Relaxed crystal structures

RuSb2 (Pa-3), relaxed in r2SCAN:
{"group": "Pa-3", "cell": {"a": 6.445}, "sites": [["Ru", "4a", 0, 0, 0], ["Sb", "8c", 0.3676, 0.3676, 0.3676]]}

OsO2 (Pa-3), relaxed in r2SCAN:
{"group": "Pa-3", "cell": {"a": 4.879}, "sites": [["Os", "4a", 0, 0, 0], ["O", "8c", 0.3491, 0.3491, 0.3491]]}

AuGe2 (Pa-3), relaxed in r2SCAN:
{"group": "Pa-3", "cell": {"a": 6.197}, "sites": [["Au", "4a", 0, 0, 0], ["Ge", "8c", 0.3847, 0.3847, 0.3847]]}

Pd2B (Pa-3), relaxed in r2SCAN:
{"group": "Pa-3", "cell": {"a": 5.28}, "sites": [["B", "4a", 0, 0, 0], ["Pd", "8c", 0.3449, 0.3449, 0.3449]]}

Pt2B (Pa-3), relaxed in r2SCAN:
{"group": "Pa-3", "cell": {"a": 5.343}, "sites": [["B", "4a", 0, 0, 0], ["Pt", "8c", 0.3438, 0.3438, 0.3438]]}

Ni2B (Pa-3), relaxed in r2SCAN:
{"group": "Pa-3", "cell": {"a": 4.809}, "sites": [["B", "4a", 0, 0, 0], ["Ni", "8c", 0.342, 0.342, 0.342]]}
